Relaxed crystal structures

Ni2MnGa (P4/mmm), relaxed in r2SCAN:
{"group": "P4/mmm", "cell": {"a": 3.838, "c": 3.273}, "sites": [["Mn", "1a", 0, 0, 0], ["Ga", "1c", 0.5, 0.5, 0], ["Ni", "2e", 0, 0.5, 0.5]]}
